Relaxed structures from a DFT study of these cases:
- an O vacancy with added N near the interface of amorphous Al2O3 on amorphous InGa3Zn2O8
- an O vacancy near the interface of amorphous Al2O3 on amorphous InGa3Zn2O8

They can include metastable forms and reference structures, such as a clean host or a free molecule. Learned potentials proposed many of the starting structures, and made any amorphous part.

A periodic cell (Al52Ga30In10NO157Zn20, charge -1), relaxed in HSE06:
270
Lattice="11 0 0 0 11 0 0 0 25.3497" pbc="T T T"
Ga 8.369 3.991 0.25
O 7.862 9.357 0.205
O 0.272 9.894 0.252
In 2.508 3.897 0.402
Zn 7.534 0.298 0.705
Zn 3.578 0.706 0.675
O 5.591 7.188 0.674
Ga 5.529 5.239 0.942
Ga 9.572 9.072 0.924
Ga 3.429 7.331 0.967
O 3.672 5.465 1.103
O 5.774 3.184 1.195
O 8.924 5.535 1.183
O 1.502 7.714 1.162
In 10.964 6.193 1.265
O 8.953 2.909 1.626
O 0.322 0.994 1.688
O 2.958 2.319 1.678
Zn 10.899 2.878 1.672
O 3.279 10.139 1.731
Zn 1.442 9.694 1.859
O 8.964 10.532 2.125
O 6.274 0.355 2.19
O 0.735 4.476 2.346
O 9.867 7.806 2.338
Ga 6.048 2.102 2.619
O 3.92 7.836 2.717
O 5.983 5.534 2.761
Zn 8.305 6.406 2.885
Ga 10.289 0.375 3.09
O 7.231 8.017 3.092
Zn 8.661 3.714 3.336
Ga 5.595 7.307 3.297
Ga 3.833 9.899 3.449
Ga 2.837 2.044 3.467
In 7.27 10.018 3.487
O 0.382 9.854 3.555
O 7.282 2.438 3.938
O 4.66 2.549 3.864
Zn 4.788 4.591 3.898
O 0.95 6.742 3.864
Ga 10.726 8.105 3.957
O 2.852 0.376 4.12
Ga 1.267 4.832 4.079
O 10.033 1.819 4.21
Zn 2.815 7.144 4.281
O 8.649 5.237 4.42
O 5.396 9.78 4.393
O 1.75 2.954 4.59
O 3.097 5.207 4.628
O 2.917 8.944 4.981
O 8.61 10.673 4.953
O 5.032 7.247 5.093
Zn 1.574 10.374 5.104
Ga 8.35 1.523 5.187
Ga 5.499 2.512 5.582
O 5.886 4.313 5.585
O 10.068 8.073 5.632
Zn 10.771 2.891 5.822
O 0.558 4.716 5.826
Ga 4.55 8.863 5.966
O 6.672 1.22 6.136
O 8.9 2.785 6.45
Zn 4.81 5.888 6.378
In 2.46 3.872 6.53
In 7.774 4.926 6.465
Zn 10.77 6.359 6.567
In 9.106 9.585 6.722
O 0.589 10.327 6.7
O 4.065 2.454 6.757
O 4.501 10.469 6.966
O 7.081 9.232 7.234
Ga 6.269 10.852 7.322
O 1.003 2.481 7.465
O 9.246 5.871 7.528
O 1.356 7.094 7.465
O 6.264 6.228 7.59
O 3.651 5.105 7.722
Zn 1.531 0.606 7.785
O 4.166 8.102 7.768
Ga 0.865 8.776 7.775
O 8.902 0.261 8.12
In 8.039 2.187 8.423
Ga 4.476 1.955 8.479
O 10.126 8.854 8.472
N 7.163 4.04 8.557
O 6.101 1.094 8.724
Zn 2.901 6.718 8.687
Ga 3.846 9.823 8.663
In 6.157 7.894 8.799
O 3.168 0.769 8.918
Ga 5.492 4.861 8.858
O 2.019 9.58 8.913
Ga 0.388 2.738 9.224
Zn 8.784 5.05 9.206
O 9.669 3.182 9.558
O 0.27 0.888 9.744
O 4.514 3.322 9.685
O 5.401 9.677 9.697
Ga 9.613 10.942 9.823
O 1.614 3.972 9.853
O 4.849 6.297 9.946
Ga 9.482 7.907 9.89
O 7.737 7.475 10.052
Zn 1.931 0.069 10.388
O 9.967 6.223 10.429
Zn 6.296 0.213 10.568
O 8.22 0.956 10.624
O 2.049 6.94 10.616
Ga 3.098 3.374 10.831
O 9.848 9.46 10.998
In 0.702 5.422 11.154
O 2.947 9.813 11.382
O 2.465 1.789 11.564
In 9.145 2.57 11.656
Zn 7.902 6.311 11.712
Ga 4.491 6.348 11.755
Ga 2.204 8.267 11.906
O 10.977 3.54 12.001
O 5.342 1.002 12.092
O 3.573 4.68 12.06
O 8.203 4.426 12.155
O 6.12 6.859 12.437
Zn 3.688 0.16 12.542
Ga 1.105 1.577 12.841
Ga 9.878 9.084 12.842
O 10.325 1.11 12.86
O 3.529 7.455 12.964
O 8.538 7.816 13.003
O 0.656 8.323 13.03
O 0.615 5.647 13.285
Ga 6.209 1.843 13.429
Ga 6.775 8.212 13.546
O 1.995 0.104 13.555
O 8.048 2.1 13.646
O 6.007 3.649 13.712
Al 0.065 4.056 13.704
Zn 4.137 4.137 13.781
Al 7.836 4.073 13.843
O 6.596 10.004 13.802
O 1.307 2.877 14.098
Al 0.721 7.045 14.289
O 9.736 10.018 14.43
Ga 9.469 0.941 14.591
O 9.563 4.029 14.618
O 7.525 5.586 14.816
Al 3.771 7.486 14.803
O 4.239 5.699 15.036
O 5.548 1.341 15.139
O 5.8 7.601 15.102
O 3.394 9.285 15.096
Al 2.043 10.477 15.17
O 2.125 6.772 15.259
Al 6.514 10.824 15.327
O 10.364 7.273 15.356
O 3.336 3.425 15.518
Al 5.909 5.782 15.638
Al 8.799 6.486 15.748
O 8.105 0.358 15.924
O 10.575 1.904 15.907
Al 1.487 2.517 15.864
Al 2.598 5.122 15.899
Al 9.985 8.993 15.929
O 2.33 0.965 16.063
O 0.902 4.282 16.148
O 8.307 8.212 16.101
O 0.708 9.66 16.05
Al 4.839 2.688 16.177
Al 9.883 3.564 16.408
O 5.868 4.119 16.5
O 5.779 9.794 16.526
Al 6.63 8.205 16.745
Al 4.114 9.349 16.733
O 9.056 5.176 16.946
O 8.17 2.865 16.962
O 4.127 7.646 17.029
O 6.758 6.369 17.183
Al 7.393 4.412 17.369
Al 8.065 1.204 17.483
O 2.724 5.315 17.64
O 2.956 10.195 17.633
O 4.405 1.939 17.673
O 1.64 2.53 17.823
Al 1.205 9.619 17.782
Al 2.777 1.022 17.928
O 10.287 9.112 18.125
O 10.398 3.46 18.228
Al 1.26 4.35 18.228
Al 2.964 6.985 18.165
O 1.497 7.955 18.234
O 6.637 0.609 18.335
O 9.464 0.815 18.492
O 6.933 8.53 18.472
O 0.986 0.199 18.605
Al 0.027 1.806 18.561
O 0.206 5.74 18.574
Al 7.344 6.83 18.938
Al 9.563 5.061 18.96
Al 10.845 7.436 18.953
O 7.601 4.779 19.089
O 9.086 6.865 19.092
Al 5.239 1.543 19.218
Al 9.563 10.249 19.349
Al 6.476 10.056 19.395
O 4.817 9.355 19.649
O 3.506 0.919 19.671
O 3.557 6.814 19.796
O 1.944 4.264 20.041
O 6.061 2.907 20.133
O 6.053 6.437 20.093
O 8.066 10.076 20.221
O 0.561 1.887 20.276
Al 1.077 0.144 20.489
Al 6.234 4.696 20.523
O 5.828 0.462 20.627
Al 5.002 7.832 20.639
O 2.189 9.734 20.588
O 9.871 4.705 20.684
O 0.285 7.49 20.67
Al 3.864 10.452 20.68
Al 3.02 5.484 20.797
O 10.531 10.322 20.784
Al 1.39 3.058 21.226
O 4.448 4.587 21.372
Al 6.667 1.821 21.486
Al 0.14 5.826 21.528
Al 1.821 8.143 21.529
O 6.349 8.595 21.59
O 1.9 6.249 21.921
O 3.685 8.229 21.881
Al 7.702 9.578 21.885
O 8.34 2.355 21.989
O 7.268 4.879 22.031
O 2.762 2.455 22.239
Al 8.957 4.228 22.155
O 1.105 0.379 22.282
O 0.5 3.994 22.396
O 4.005 10.944 22.474
Al 10.716 10.17 22.595
Al 4.214 3.385 22.652
O 9.183 9.059 22.718
O 7.195 0.102 22.844
O 5.706 2.454 22.842
O 9.873 6.045 22.76
Al 2.57 0.834 23.035
O 0.894 8.809 23.029
Al 6.644 5.772 23.436
O 5.078 6.401 23.389
Al 8.518 1.356 23.469
Al 9.325 7.477 23.544
Al 4.291 7.921 23.477
Al 5.462 10.818 23.515
O 10.027 0.482 23.86
O 9.311 3.809 23.959
O 7.652 7.112 24.02
Al 0.079 3.99 24.069
O 5.463 9.153 24.125
O 4.1 3.483 24.41
O 2.955 8.027 24.622
O 2.152 0.578 24.687
Al 5.766 2.59 24.77
O 6.69 4.596 24.829
Al 1.116 8.381 24.772
O 5.161 0.867 24.895
O 7.578 1.894 24.869
O 0.954 5.17 25.02
O 10.329 7.702 24.988
Al 6.649 8.194 25.046
O 0.554 2.612 25.059
Al 0.437 0.763 25.199

A periodic cell (Al52Ga30In10NO157Zn20, charge -1), relaxed in HSE06:
270
Lattice="11 0 0 0 11 0 0 0 25.3497" pbc="T T T"
Ga 8.375 3.92 0.183
O 7.856 9.359 0.203
O 0.273 9.874 0.237
In 2.541 3.903 0.385
Zn 7.533 0.315 0.707
Zn 3.58 0.697 0.685
O 5.602 7.183 0.658
Ga 9.573 9.065 0.902
Ga 5.554 5.25 0.952
Ga 3.44 7.327 0.984
O 3.692 5.46 1.11
O 8.918 5.47 1.126
O 5.787 3.196 1.195
In 10.949 6.181 1.231
O 1.502 7.695 1.157
O 9.055 2.813 1.492
Zn 0.001 2.853 1.599
O 0.37 0.963 1.66
O 2.958 2.324 1.684
O 3.28 10.12 1.731
Zn 1.441 9.668 1.854
O 8.97 10.522 2.11
O 6.291 0.379 2.214
O 0.71 4.48 2.327
O 9.853 7.788 2.308
Ga 6.048 2.131 2.637
O 3.917 7.816 2.742
O 5.995 5.56 2.779
Zn 8.255 6.378 2.761
Ga 10.309 0.367 3.046
O 7.239 7.988 3.136
Zn 8.825 3.615 3.182
Ga 5.586 7.326 3.388
Ga 2.831 2.048 3.479
Ga 3.816 9.873 3.453
In 7.277 10.001 3.473
O 0.373 9.841 3.551
O 7.348 2.508 3.871
O 4.656 2.576 3.877
Zn 4.757 4.643 3.902
O 0.942 6.76 3.884
Ga 10.689 8.095 3.947
O 2.858 0.372 4.121
Ga 1.227 4.843 4.053
O 10.028 1.81 4.157
O 8.802 5.179 4.224
Zn 2.817 7.121 4.351
O 5.398 9.691 4.367
O 1.7 2.933 4.582
O 3.046 5.168 4.594
O 2.905 8.948 4.994
O 8.587 10.676 4.952
Ga 8.325 1.517 5.126
Zn 1.564 10.375 5.107
O 4.958 7.18 5.155
O 5.924 4.348 5.542
Ga 5.436 2.565 5.616
O 10.014 8.076 5.624
Zn 10.841 2.837 5.762
O 0.521 4.73 5.796
Ga 4.54 8.857 5.976
O 6.632 1.265 6.05
In 7.955 4.716 6.08
O 8.92 2.772 6.381
In 2.44 3.982 6.518
Zn 10.78 6.401 6.535
Zn 5.093 5.883 6.589
In 9.095 9.631 6.747
O 0.552 10.325 6.698
O 4.013 2.524 6.77
O 4.501 10.498 6.937
O 7.089 9.355 7.306
Ga 6.257 10.947 7.299
O 9.288 5.634 7.415
O 6.661 6.602 7.437
O 0.981 2.535 7.463
O 1.347 7.096 7.457
O 3.645 5.191 7.688
Zn 1.405 0.643 7.81
O 4.157 8.143 7.763
Ga 0.85 8.775 7.781
O 8.909 0.355 8.126
In 8.048 2.341 8.441
N 7.006 4.124 8.375
O 10.101 8.779 8.446
Ga 4.397 1.959 8.479
Ga 7.908 5.746 8.596
Ga 3.797 9.883 8.63
O 6.084 1.197 8.682
Zn 2.901 6.75 8.722
In 6.056 8.013 8.842
O 3.101 0.746 8.868
O 1.992 9.544 8.94
Zn 5.271 4.721 9.038
Ga 0.333 2.804 9.212
O 9.624 3.147 9.601
O 0.264 0.909 9.713
O 5.347 9.776 9.712
O 4.405 3.168 9.815
O 7.825 7.232 9.796
Ga 9.552 0.08 9.852
O 1.565 4.015 9.876
O 4.798 6.454 9.921
Ga 9.544 7.984 9.976
Zn 1.899 0.072 10.392
Zn 6.242 0.337 10.554
O 2.029 6.962 10.625
O 8.141 1.036 10.65
Ga 2.995 3.374 10.906
O 9.993 6.497 10.852
O 9.742 9.566 11.006
In 0.682 5.461 11.203
O 2.924 9.835 11.395
O 2.389 1.771 11.59
In 9.134 2.64 11.659
Ga 4.527 6.408 11.74
Zn 8.097 6.294 11.797
Ga 2.206 8.276 11.913
O 10.959 3.596 12.041
O 3.587 4.723 12.049
O 5.301 1.032 12.124
O 8.155 4.412 12.209
O 6.195 6.919 12.348
Zn 3.659 0.169 12.565
O 10.283 1.121 12.852
Ga 1.062 1.547 12.879
Ga 9.891 9.124 12.856
O 3.559 7.487 12.969
O 8.536 7.881 13.012
O 0.657 8.348 13.046
O 0.689 5.647 13.353
Ga 6.194 1.847 13.456
Ga 6.767 8.24 13.535
O 1.966 0.085 13.58
O 8.03 2.108 13.697
Al 0.079 4.074 13.746
O 5.989 3.649 13.77
Zn 4.132 4.169 13.771
O 6.582 10.029 13.814
Al 7.822 4.057 13.894
O 1.296 2.86 14.111
Al 0.732 7.073 14.314
O 9.743 10.043 14.45
Ga 9.445 0.958 14.603
O 9.563 4.043 14.643
O 7.523 5.594 14.834
Al 3.782 7.508 14.808
O 4.237 5.717 15.04
O 5.803 7.609 15.092
O 3.407 9.301 15.113
O 5.535 1.343 15.165
Al 2.044 10.477 15.195
O 2.138 6.816 15.29
Al 6.507 10.834 15.345
O 10.361 7.284 15.367
O 3.328 3.442 15.517
Al 5.904 5.792 15.65
Al 8.798 6.495 15.766
O 8.099 0.358 15.943
O 10.566 1.91 15.921
Al 1.492 2.527 15.873
Al 2.597 5.144 15.897
Al 9.982 9.004 15.943
O 2.331 0.973 16.073
O 0.904 4.294 16.147
O 8.307 8.221 16.114
O 0.711 9.656 16.066
Al 4.831 2.706 16.178
Al 9.877 3.567 16.42
O 5.857 4.136 16.522
O 5.783 9.798 16.542
Al 6.63 8.213 16.755
Al 4.119 9.358 16.752
O 8.161 2.873 16.969
O 9.053 5.183 16.965
O 4.149 7.655 17.046
O 6.758 6.38 17.192
Al 7.386 4.421 17.38
Al 8.06 1.212 17.494
O 2.727 5.325 17.638
O 2.953 10.202 17.641
O 4.398 1.954 17.677
O 1.638 2.538 17.826
Al 1.206 9.621 17.794
Al 2.775 1.031 17.931
O 10.287 9.114 18.133
O 10.397 3.465 18.231
Al 1.265 4.359 18.224
Al 2.971 6.992 18.166
O 1.502 7.959 18.248
O 6.632 0.616 18.342
O 9.461 0.823 18.499
O 6.941 8.537 18.482
O 0.983 0.205 18.608
Al 0.025 1.811 18.561
O 0.209 5.745 18.575
Al 7.346 6.838 18.947
Al 9.566 5.065 18.959
Al 10.847 7.439 18.96
O 7.599 4.783 19.099
O 9.089 6.868 19.104
Al 5.234 1.547 19.215
Al 6.476 10.06 19.401
Al 9.563 10.255 19.351
O 4.816 9.357 19.644
O 3.502 0.924 19.674
O 3.563 6.82 19.798
O 1.96 4.268 20.03
O 6.058 2.906 20.129
O 6.054 6.44 20.098
O 8.068 10.091 20.227
O 0.563 1.889 20.278
Al 1.078 0.147 20.49
Al 6.234 4.696 20.517
O 5.82 0.46 20.627
Al 5.003 7.836 20.638
O 2.191 9.738 20.587
O 9.88 4.697 20.678
O 0.287 7.486 20.677
Al 3.868 10.455 20.679
Al 3.029 5.488 20.795
O 10.535 10.32 20.784
Al 1.412 3.057 21.208
O 4.453 4.584 21.366
Al 6.666 1.816 21.474
Al 0.153 5.815 21.529
Al 1.827 8.142 21.525
O 6.354 8.602 21.582
O 1.912 6.255 21.919
O 3.688 8.238 21.881
Al 7.707 9.58 21.886
O 8.338 2.343 21.962
O 7.27 4.872 22.024
Al 8.953 4.214 22.13
O 2.772 2.443 22.229
O 1.105 0.376 22.286
O 0.543 4.011 22.375
O 4.013 10.943 22.474
Al 4.221 3.375 22.637
Al 10.719 10.16 22.59
O 9.188 9.05 22.713
O 7.201 0.1 22.847
O 5.707 2.441 22.835
O 9.878 6.026 22.759
Al 2.577 0.824 23.031
O 0.901 8.803 23.026
Al 6.644 5.768 23.426
O 5.081 6.404 23.371
Al 8.528 1.362 23.452
Al 9.328 7.464 23.529
Al 4.291 7.921 23.476
Al 5.467 10.823 23.516
O 10.027 0.473 23.854
O 9.339 3.755 23.907
Al 0.104 3.968 24.039
O 7.654 7.109 24.008
O 5.463 9.156 24.12
O 4.108 3.478 24.395
O 2.964 8.015 24.63
O 2.175 0.536 24.681
O 7.574 1.909 24.847
Al 5.765 2.597 24.763
O 6.691 4.581 24.806
Al 1.126 8.367 24.765
O 5.172 0.867 24.906
O 0.608 2.583 25.005
O 0.961 5.146 25.01
O 10.331 7.685 24.974
Al 6.651 8.194 25.029
Al 0.456 0.734 25.17

A periodic cell (Al52Ga30In10NO157Zn20, charge +4, net moment 1 μB), relaxed in HSE06:
270
Lattice="11 0 0 0 11 0 0 0 25.3497" pbc="T T T"
Ga 8.441 3.833 0.123
In 2.569 3.852 0.347
O 7.852 9.372 0.277
O 0.382 9.917 0.306
Zn 7.273 0.28 0.586
Zn 3.667 0.669 0.725
O 5.625 7.126 0.701
Ga 5.685 5.216 0.944
Ga 9.629 9.13 0.91
O 9.014 5.415 1.034
Ga 3.53 7.289 1.046
O 5.855 3.195 1.201
In 0.014 6.195 1.164
O 1.597 7.696 1.23
O 3.759 5.341 1.313
O 9.095 2.761 1.485
Zn 0.033 2.918 1.593
O 0.47 1.04 1.717
O 3.076 2.341 1.725
O 3.409 10.113 1.836
Zn 1.563 9.658 1.898
O 9.085 10.484 2.185
O 6.355 0.446 2.289
O 0.78 4.536 2.333
O 9.925 7.782 2.279
Zn 8.371 6.401 2.605
Ga 6.088 2.193 2.686
O 6.018 5.442 2.846
O 4.027 7.731 2.835
Ga 10.405 0.387 3.057
Zn 8.824 3.566 3.131
O 7.306 7.939 3.065
Zn 4.261 4.631 3.198
Ga 5.709 7.207 3.446
In 7.38 9.96 3.392
Ga 2.871 2.02 3.5
O 0.482 9.851 3.593
Ga 3.991 9.915 3.552
O 4.676 2.729 3.898
Ga 10.7 8.143 3.908
O 7.299 2.613 4.039
O 0.953 6.798 4.011
Ga 1.186 4.906 4.075
O 8.967 5.186 4.067
O 2.998 0.394 4.227
O 9.988 1.787 4.215
Zn 2.783 7.242 4.321
O 5.573 9.74 4.431
O 1.737 2.991 4.552
O 3.133 5.267 4.673
O 8.524 10.655 5.016
O 3.158 8.932 5.111
Zn 1.727 10.288 5.125
Ga 8.298 1.485 5.187
O 5.423 7.207 5.308
Ga 5.542 2.662 5.586
O 9.953 8.048 5.557
Zn 10.815 2.806 5.708
O 0.47 4.708 5.806
In 8.093 4.794 5.847
O 6.11 4.349 6.117
Zn 4.689 5.697 6.093
Ga 4.894 8.869 6.062
O 6.666 1.323 6.228
O 8.884 2.823 6.449
Zn 10.713 6.41 6.446
In 2.366 3.876 6.482
O 0.605 10.33 6.639
O 4.041 2.586 6.729
In 8.909 9.44 6.673
O 4.595 10.511 7.035
O 6.893 9.117 7.24
O 9.027 5.854 7.289
O 0.939 2.529 7.419
O 1.226 7.121 7.438
Ga 6.375 10.904 7.461
O 3.54 5.252 7.621
Zn 1.395 0.665 7.692
Ga 0.768 8.829 7.732
O 4.333 8.063 7.873
O 8.549 0.184 8.081
In 7.994 2.236 8.341
Ga 4.321 1.834 8.368
O 10.031 8.952 8.423
Ga 3.82 9.848 8.643
Zn 2.746 7.02 8.682
O 3.007 0.681 8.809
O 6.045 1.291 8.752
N 6.652 4.144 8.782
O 2.044 9.336 8.931
Ga 4.707 4.758 8.959
Zn 9.367 5.253 9.034
In 6.064 7.996 9.117
Ga 0.296 2.763 9.185
O 9.558 3.32 9.357
O 7.279 4.943 9.429
O 0.134 0.885 9.558
O 4.192 3.164 9.666
O 5.387 9.863 9.73
Ga 9.456 0.007 9.762
O 1.507 3.977 9.846
O 4.849 6.287 9.912
Ga 9.491 8.037 9.928
O 7.792 7.418 9.962
O 10.301 6.431 10.212
Zn 1.793 10.998 10.311
O 8.164 1.192 10.499
Zn 6.206 0.436 10.625
O 2.315 6.919 10.735
Ga 2.865 3.256 10.941
O 9.729 9.583 10.976
In 0.788 5.471 11.253
O 2.912 9.844 11.328
O 2.239 1.649 11.492
In 9.091 2.678 11.724
Ga 4.186 6.442 11.717
Zn 7.647 6.364 11.732
O 10.874 3.674 12.018
O 3.454 4.648 12.013
Ga 2.147 8.372 11.991
O 5.193 1.145 12.102
O 8.085 4.527 12.112
O 5.88 7.097 12.242
Zn 3.625 0.14 12.566
O 10.203 1.116 12.802
Ga 9.751 9.118 12.829
Ga 0.994 1.423 12.88
O 8.359 7.908 12.895
O 0.52 8.301 12.939
O 3.38 7.505 13.077
O 0.737 5.643 13.323
Ga 6.114 1.929 13.453
Ga 6.598 8.317 13.493
O 7.965 2.164 13.598
O 1.91 10.974 13.55
O 5.94 3.74 13.695
Al 0.106 4.077 13.816
Al 7.775 4.149 13.825
Zn 4.074 4.208 13.771
O 6.471 10.111 13.772
O 1.317 2.789 13.996
Al 0.704 7.08 14.276
O 9.679 10.067 14.387
Ga 9.377 0.996 14.579
O 9.492 4.067 14.562
O 7.465 5.654 14.786
Al 3.705 7.536 14.907
O 4.168 5.743 15.041
O 5.484 1.411 15.145
O 5.765 7.646 15.083
O 3.377 9.343 15.127
Al 1.999 10.474 15.215
O 2.044 6.856 15.342
O 10.29 7.309 15.252
Al 6.438 10.889 15.328
O 3.264 3.465 15.502
Al 5.853 5.827 15.638
Al 8.748 6.524 15.725
O 10.525 1.942 15.84
Al 1.464 2.534 15.797
Al 9.94 9.021 15.837
O 8.045 0.415 15.898
O 0.79 4.306 15.856
Al 2.492 5.156 15.857
O 2.288 0.983 16.048
O 8.298 8.262 16.101
O 0.637 9.667 16.072
Al 4.778 2.758 16.178
Al 9.854 3.613 16.361
O 5.833 4.171 16.499
O 5.759 9.833 16.542
Al 6.629 8.254 16.736
Al 4.093 9.396 16.763
O 8.162 2.912 16.949
O 9.055 5.231 16.93
O 4.078 7.669 16.975
O 6.751 6.414 17.172
Al 7.378 4.455 17.348
Al 8.048 1.25 17.473
O 2.595 5.324 17.6
O 2.904 10.214 17.646
O 4.36 1.976 17.659
O 1.593 2.586 17.762
Al 1.148 9.635 17.81
Al 2.736 1.054 17.91
Al 2.928 6.993 18.116
O 10.403 3.514 18.208
O 10.296 9.129 18.238
O 6.625 0.657 18.343
O 1.465 7.959 18.265
Al 1.268 4.335 18.361
O 9.446 0.851 18.495
O 6.948 8.564 18.468
O 0.972 0.24 18.615
Al 0.004 1.837 18.558
O 0.229 5.728 18.794
Al 7.349 6.865 18.928
Al 10.819 7.455 18.929
Al 9.536 5.048 19.003
O 7.604 4.791 19.078
O 9.097 6.865 19.143
Al 5.21 1.591 19.186
Al 6.484 10.092 19.371
Al 9.559 10.301 19.391
O 3.474 0.976 19.665
O 3.626 6.816 19.704
O 4.833 9.375 19.657
O 2.067 4.2 20.024
O 6.037 2.928 20.135
O 6.093 6.463 20.113
O 0.568 1.929 20.278
O 8.053 10.107 20.252
Al 1.103 0.185 20.496
Al 6.24 4.718 20.505
O 5.769 0.473 20.62
Al 5.025 7.85 20.628
O 2.248 9.789 20.627
O 9.817 4.638 20.75
Al 3.074 5.503 20.691
O 0.262 7.56 20.745
Al 3.937 10.543 20.666
O 10.566 10.332 20.813
Al 1.508 3.019 21.223
O 4.454 4.64 21.39
Al 6.624 1.808 21.458
Al 0.092 5.697 21.567
O 1.801 6.371 21.641
Al 1.911 8.28 21.593
O 6.335 8.591 21.656
O 8.319 2.241 21.936
O 3.708 8.131 21.912
Al 7.722 9.542 21.901
O 7.27 4.831 22.026
Al 8.852 4.004 22.093
O 1.133 0.43 22.304
O 2.847 2.43 22.255
O 0.703 4.075 22.358
O 4.042 10.909 22.505
Al 10.753 10.198 22.623
Al 4.262 3.411 22.65
O 9.232 9.049 22.72
O 5.725 2.439 22.847
O 7.216 0.042 22.889
O 10.032 6.067 22.884
Al 2.623 0.822 23.052
O 0.98 8.865 23.072
Al 6.71 5.764 23.432
Al 8.539 1.283 23.454
O 5.127 6.348 23.466
Al 4.349 7.87 23.505
Al 5.495 10.756 23.524
Al 9.386 7.486 23.574
O 9.398 3.701 23.827
O 10.067 0.459 23.894
Al 0.145 4.034 23.997
O 7.707 7.11 24.045
O 5.474 9.117 24.192
O 4.168 3.489 24.421
O 2.255 0.587 24.725
Al 5.82 2.602 24.747
O 3.018 7.942 24.672
O 7.617 1.937 24.824
O 6.766 4.556 24.798
Al 1.205 8.404 24.813
O 5.299 0.816 24.953
O 0.653 2.637 25.008
O 1.062 5.172 24.983
O 10.397 7.763 25.011
Al 6.684 8.166 25.073
Al 0.525 0.769 25.21
